Relaxed structures from a DFT study of the reaction O-Hf(NMe2)3* + H2O → O-Hf(NMe2)2(OH)* + HNMe2 (co-reactant's ligand exchange; following O-H* + Hf(NMe2)4 → O-Hf(NMe2)3* + HNMe2; the grafted Hf is bonded to two O of the surface) on hydroxylated monoclinic HfO2(-111), with 2.3 terminal OH and 2.3 bridging OH per nm²

They can include metastable forms and reference structures, such as a clean host or a free molecule. Learned potentials proposed many of the starting structures, and made any amorphous part.

A slab (C4H24Hf37N2O79), relaxed in r2SCAN+rVV10 with the first 45 atoms held:
146
Lattice="11.8704 0 0 -4.9449 11.0328 0 0 0 30" pbc="T T F"
H 5.751 0.775 6.004
H 0.148 4.439 6
H 6.411 8.122 6.001
O 6.536 0.742 6.556
O 0.933 4.409 6.553
O 7.196 8.091 6.554
H 7.313 2.317 6.789
H 1.708 5.995 6.787
H -3.897 9.674 6.787
O 7.827 3.063 7.194
O 2.221 6.74 7.193
O -3.384 10.418 7.194
O 10.59 0.437 7.717
O 4.985 4.115 7.717
O -0.62 7.793 7.717
O 4.18 0.523 7.891
O -1.425 4.201 7.891
O 4.84 7.878 7.891
O 1.743 1.992 8.309
Hf 9.5 2.307 8.263
O 8.008 5.67 8.308
Hf 3.895 5.984 8.263
O 2.403 9.348 8.307
Hf -1.71 9.662 8.263
Hf 6.26 0.164 8.485
O 8.253 0.694 8.528
Hf 3.756 2.563 8.468
Hf 0.655 3.841 8.484
O 2.648 4.372 8.528
Hf -1.849 6.241 8.467
Hf 6.92 7.519 8.484
O -2.957 8.05 8.527
Hf 4.416 9.918 8.467
Hf 0.508 0.409 8.787
Hf 6.774 4.087 8.787
Hf 1.168 7.764 8.787
O 5.817 2.116 9.188
O 0.213 5.793 9.187
O 6.478 9.47 9.187
O -0.556 2.245 9.378
O 5.71 5.923 9.378
O 0.104 9.6 9.378
O 8.502 3.201 9.728
O 2.897 6.879 9.728
O -2.708 10.556 9.728
O 3.694 2.757 10.43
O -1.91 6.451 10.44
O 4.364 10.118 10.433
O 6.607 0.145 10.786
O 1.004 3.825 10.788
O 7.287 7.509 10.807
O 0.209 0.292 10.941
O 6.472 3.98 10.936
O 0.863 7.66 10.946
Hf 5.492 1.975 11.289
Hf -0.131 5.667 11.32
Hf 6.158 9.329 11.295
Hf -0.268 2.275 11.536
Hf 6.001 5.962 11.538
O 4.223 0.414 11.628
O -1.385 4.082 11.61
O 4.885 7.772 11.609
Hf 0.388 9.635 11.587
O 9.624 1.675 11.665
Hf 8.511 3.486 11.747
O 4.019 5.365 11.663
Hf 2.902 7.178 11.743
O -1.586 9.034 11.696
Hf -2.688 10.848 11.752
Hf 8.358 0.117 11.974
Hf 2.754 3.806 11.963
Hf -2.814 7.45 12.028
O 2.433 9.158 12.348
O 1.773 1.787 12.352
O 8.035 5.465 12.363
O 7.226 1.943 12.496
O 1.629 5.637 12.503
O -3.965 9.309 12.537
O 4.555 3.02 12.828
O 5.211 10.358 12.843
O -1.065 6.64 12.887
O -0.28 2.531 13.568
O 5.978 6.216 13.569
O 0.367 9.886 13.617
O 8.793 3.479 13.896
O 3.205 7.2 13.902
O 2.418 3.683 14.044
O -2.392 10.896 13.969
O -3.173 7.327 14.144
O 3.093 11.026 14.075
Hf 1.469 1.697 14.495
Hf 7.728 5.341 14.487
Hf 2.108 9.038 14.488
O 6.251 8.75 14.732
O 5.589 1.426 14.762
Hf 7.588 1.925 14.8
Hf 4.494 3.262 14.779
O -0.003 5.04 14.801
Hf 1.981 5.605 14.781
Hf -3.656 9.297 14.755
Hf 5.137 10.568 14.802
O 0.232 0.098 14.993
Hf -1.273 3.433 15.035
O 6.509 3.782 15.004
Hf -1.108 6.819 14.967
Hf 4.99 7.154 15.019
O 0.92 7.432 15.002
Hf -0.605 10.921 15.143
O 9.661 1.558 15.426
O 4.058 5.266 15.405
O -1.519 8.913 15.43
O 3.251 1.784 15.549
O 9.485 5.234 15.539
O 3.926 9.015 15.562
O 0.417 2.689 16.102
O 6.673 6.389 16.102
O 1.17 10.077 16.066
H 0.943 3.446 16.479
H 7.187 7.126 16.492
H 1.661 10.812 16.513
O 7.32 1.375 16.747
O 1.761 4.949 16.719
O -3.798 8.767 16.755
H 2.601 4.866 17.18
O -1.26 10.766 17.218
H 8.129 1.341 17.263
N -1.035 6.98 17.342
H 0.491 8.482 17.42
Hf -2.072 8.871 17.546
H 3.372 0.554 17.61
H 1.058 6.852 17.723
H -2.447 5.509 17.893
C 0.22 7.532 17.903
H -0.752 4.986 18.005
C -1.441 5.829 18.158
H 0.129 7.682 18.989
H -1.42 6.084 19.225
H 7.494 8.279 19.458
N -2.406 9.004 19.564
H -0.533 9.836 20.043
C -3.655 8.628 20.201
C -1.455 9.51 20.533
H -4.106 9.478 20.734
H 8.362 7.823 20.935
H -1.861 10.373 21.081
H -1.185 8.749 21.281

A slab (C4H24Hf37N2O79), relaxed in r2SCAN+rVV10 with the first 45 atoms held:
146
Lattice="11.8704 0 0 -4.9449 11.0328 0 0 0 30" pbc="T T F"
H 5.751 0.775 6.004
H 0.148 4.439 6
H 6.411 8.122 6.001
O 6.536 0.742 6.556
O 0.933 4.409 6.553
O 7.196 8.091 6.554
H 7.313 2.317 6.789
H 1.708 5.995 6.787
H -3.897 9.674 6.787
O 7.827 3.063 7.194
O 2.221 6.74 7.193
O -3.384 10.418 7.194
O 10.59 0.437 7.717
O 4.985 4.115 7.717
O -0.62 7.793 7.717
O 4.18 0.523 7.891
O -1.425 4.201 7.891
O 4.84 7.878 7.891
O 1.743 1.992 8.309
Hf 9.5 2.307 8.263
O 8.008 5.67 8.308
Hf 3.895 5.984 8.263
O 2.403 9.348 8.307
Hf -1.71 9.662 8.263
Hf 6.26 0.164 8.485
O 8.253 0.694 8.528
Hf 3.756 2.563 8.468
Hf 0.655 3.841 8.484
O 2.648 4.372 8.528
Hf -1.849 6.241 8.467
Hf 6.92 7.519 8.484
O -2.957 8.05 8.527
Hf 4.416 9.918 8.467
Hf 0.508 0.409 8.787
Hf 6.774 4.087 8.787
Hf 1.168 7.764 8.787
O 5.817 2.116 9.188
O 0.213 5.793 9.187
O 6.478 9.47 9.187
O -0.556 2.245 9.378
O 5.71 5.923 9.378
O 0.104 9.6 9.378
O 8.502 3.201 9.728
O 2.897 6.879 9.728
O -2.708 10.556 9.728
O 3.694 2.757 10.43
O -1.91 6.451 10.441
O 4.364 10.118 10.433
O 6.607 0.145 10.786
O 1.004 3.825 10.788
O 7.287 7.509 10.807
O 0.209 0.292 10.941
O 6.472 3.98 10.936
O 0.863 7.66 10.946
Hf 5.491 1.975 11.289
Hf -0.131 5.667 11.32
Hf 6.158 9.329 11.295
Hf -0.268 2.275 11.536
Hf 6.001 5.962 11.538
O 4.223 0.414 11.628
O -1.385 4.082 11.61
O 4.886 7.772 11.609
Hf 0.389 9.635 11.587
O 9.625 1.675 11.666
Hf 8.511 3.487 11.747
O 4.019 5.365 11.663
Hf 2.902 7.178 11.744
O -1.586 9.034 11.696
Hf -2.688 10.848 11.752
Hf 8.358 0.117 11.974
Hf 2.754 3.806 11.963
Hf -2.813 7.45 12.028
O 2.433 9.158 12.348
O 1.773 1.787 12.352
O 8.035 5.465 12.363
O 7.226 1.943 12.496
O 1.629 5.637 12.503
O -3.965 9.309 12.536
O 4.555 3.02 12.828
O 5.211 10.358 12.842
O -1.066 6.639 12.887
O -0.28 2.531 13.568
O 5.979 6.217 13.57
O 0.368 9.887 13.617
O 8.794 3.48 13.896
O 3.205 7.2 13.902
O 2.418 3.683 14.044
O -2.392 10.896 13.969
O -3.173 7.327 14.145
O 3.093 11.026 14.074
Hf 1.469 1.697 14.494
Hf 7.728 5.341 14.487
Hf 2.107 9.038 14.488
O 6.252 8.75 14.733
O 5.589 1.426 14.762
Hf 7.589 1.925 14.799
Hf 4.495 3.262 14.78
O -0.003 5.04 14.801
Hf 1.982 5.605 14.78
Hf -3.656 9.297 14.756
Hf 5.137 10.568 14.802
O 0.231 0.099 14.992
Hf -1.272 3.433 15.035
O 6.51 3.782 15.003
Hf -1.109 6.82 14.968
Hf 4.99 7.154 15.02
O 0.92 7.432 15.003
Hf -0.604 10.921 15.143
O 9.661 1.558 15.426
O 4.058 5.266 15.405
O -1.517 8.914 15.43
O 3.251 1.784 15.549
O 9.484 5.234 15.54
O 3.926 9.015 15.562
O 0.417 2.689 16.102
O 6.672 6.388 16.103
O 1.17 10.077 16.066
H 0.943 3.446 16.479
H 7.186 7.125 16.495
H 1.661 10.813 16.511
O 7.318 1.373 16.746
O 1.761 4.948 16.718
O -3.797 8.773 16.756
H 2.601 4.866 17.178
O -1.257 10.768 17.22
H 8.127 1.34 17.263
N -1.035 6.981 17.341
H 0.493 8.481 17.421
Hf -2.071 8.874 17.547
H 3.369 0.558 17.602
H 1.057 6.849 17.72
H -2.453 5.518 17.893
C 0.222 7.53 17.902
H -0.761 4.988 18.011
C -1.447 5.834 18.159
H 0.131 7.677 18.988
H -1.427 6.094 19.225
H 7.504 8.25 19.454
N -2.402 8.99 19.566
H -0.535 9.83 20.054
C -3.643 8.586 20.201
C -1.451 9.485 20.541
H -4.099 9.417 20.759
H 8.386 7.764 20.914
H -1.862 10.331 21.111
H -1.17 8.71 21.27

A slab (C4H24Hf37N2O79), relaxed in r2SCAN+rVV10 with the first 45 atoms held:
146
Lattice="11.8704 0 0 -4.9449 11.0328 0 0 0 30" pbc="T T F"
H 5.751 0.775 6.004
H 0.148 4.439 6
H 6.411 8.122 6.001
O 6.536 0.742 6.556
O 0.933 4.409 6.553
O 7.196 8.091 6.554
H 7.313 2.317 6.789
H 1.708 5.995 6.787
H -3.897 9.674 6.787
O 7.827 3.063 7.194
O 2.221 6.74 7.193
O -3.384 10.418 7.194
O 10.59 0.437 7.717
O 4.985 4.115 7.717
O -0.62 7.793 7.717
O 4.18 0.523 7.891
O -1.425 4.201 7.891
O 4.84 7.878 7.891
O 1.743 1.992 8.309
Hf 9.5 2.307 8.263
O 8.008 5.67 8.308
Hf 3.895 5.984 8.263
O 2.403 9.348 8.307
Hf -1.71 9.662 8.263
Hf 6.26 0.164 8.485
O 8.253 0.694 8.528
Hf 3.756 2.563 8.468
Hf 0.655 3.841 8.484
O 2.648 4.372 8.528
Hf -1.849 6.241 8.467
Hf 6.92 7.519 8.484
O -2.957 8.05 8.527
Hf 4.416 9.918 8.467
Hf 0.508 0.409 8.787
Hf 6.774 4.087 8.787
Hf 1.168 7.764 8.787
O 5.817 2.116 9.188
O 0.213 5.793 9.187
O 6.478 9.47 9.187
O -0.556 2.245 9.378
O 5.71 5.923 9.378
O 0.104 9.6 9.378
O 8.502 3.201 9.728
O 2.897 6.879 9.728
O -2.708 10.556 9.728
O 3.696 2.755 10.43
O -1.909 6.452 10.44
O 4.362 10.117 10.432
O 6.606 0.145 10.789
O 1.006 3.823 10.788
O 7.286 7.506 10.804
O 0.208 0.292 10.94
O 6.474 3.981 10.936
O 0.865 7.662 10.948
Hf 5.493 1.972 11.287
Hf -0.129 5.668 11.317
Hf 6.159 9.328 11.294
Hf -0.269 2.274 11.532
Hf 6.001 5.962 11.538
O 4.223 0.414 11.629
O -1.385 4.083 11.605
O 4.885 7.772 11.609
Hf 0.386 9.638 11.603
O 9.623 1.677 11.663
Hf 8.511 3.489 11.746
O 4.019 5.365 11.663
Hf 2.901 7.18 11.743
O -1.585 9.032 11.697
Hf -2.687 10.841 11.754
Hf 8.359 0.119 11.973
Hf 2.756 3.806 11.959
Hf -2.815 7.451 12.026
O 1.776 1.781 12.35
O 8.037 5.468 12.364
O 2.428 9.16 12.353
O 7.225 1.944 12.5
O 1.631 5.638 12.501
O -3.966 9.306 12.528
O 4.563 3.019 12.825
O 5.209 10.36 12.839
O -1.062 6.64 12.883
O -0.279 2.533 13.561
O 5.981 6.217 13.569
O 0.356 9.89 13.637
O 8.798 3.483 13.893
O 3.207 7.202 13.9
O 2.421 3.683 14.036
O -2.392 10.879 13.986
O -3.161 7.333 14.144
O 3.094 11.028 14.074
Hf 1.469 1.691 14.479
Hf 7.731 5.346 14.487
Hf 2.1 9.042 14.486
O 6.247 8.75 14.722
O 5.597 1.424 14.797
Hf 7.594 1.927 14.795
Hf 4.503 3.259 14.773
O 0.003 5.039 14.795
Hf 1.989 5.602 14.773
Hf -3.66 9.292 14.769
Hf 5.135 10.566 14.798
O 0.226 0.1 14.989
Hf -1.269 3.433 15.03
O 6.517 3.783 15.004
Hf -1.098 6.814 14.958
Hf 4.989 7.156 15.019
O 0.924 7.431 14.998
Hf -0.618 10.93 15.207
O 9.667 1.56 15.42
O 4.062 5.264 15.401
O 3.258 1.776 15.508
O 9.49 5.237 15.535
O -1.518 8.915 15.48
O 3.923 9.016 15.563
O 0.422 2.687 16.092
O 6.676 6.396 16.1
O 1.179 10.091 16.079
H 0.952 3.443 16.467
H 7.182 7.134 16.499
H 1.702 10.834 16.482
O 7.354 1.36 16.747
O 1.772 4.93 16.709
O -3.798 8.79 16.746
H 1.65 0.407 17.24
H 8.181 1.32 17.236
H 2.615 4.847 17.165
N -0.973 6.935 17.323
H 0.534 8.445 17.369
N -1.257 10.813 17.499
Hf -2.055 8.786 17.563
H 1.115 6.829 17.716
C 2.502 0.576 17.902
H 2.722 1.646 17.876
H -0.668 4.934 17.948
H -2.368 5.455 17.89
C 0.274 7.508 17.878
C -1.355 5.771 18.132
H 5.111 1.135 18.323
H 0.662 10.476 18.35
C 4.754 0.108 18.465
H 2.193 0.309 18.921
H 0.175 7.687 18.958
H -1.307 6.013 19.2
H 4.375 0.012 19.49
O -2.347 8.654 19.476
H -2.589 8.54 20.39
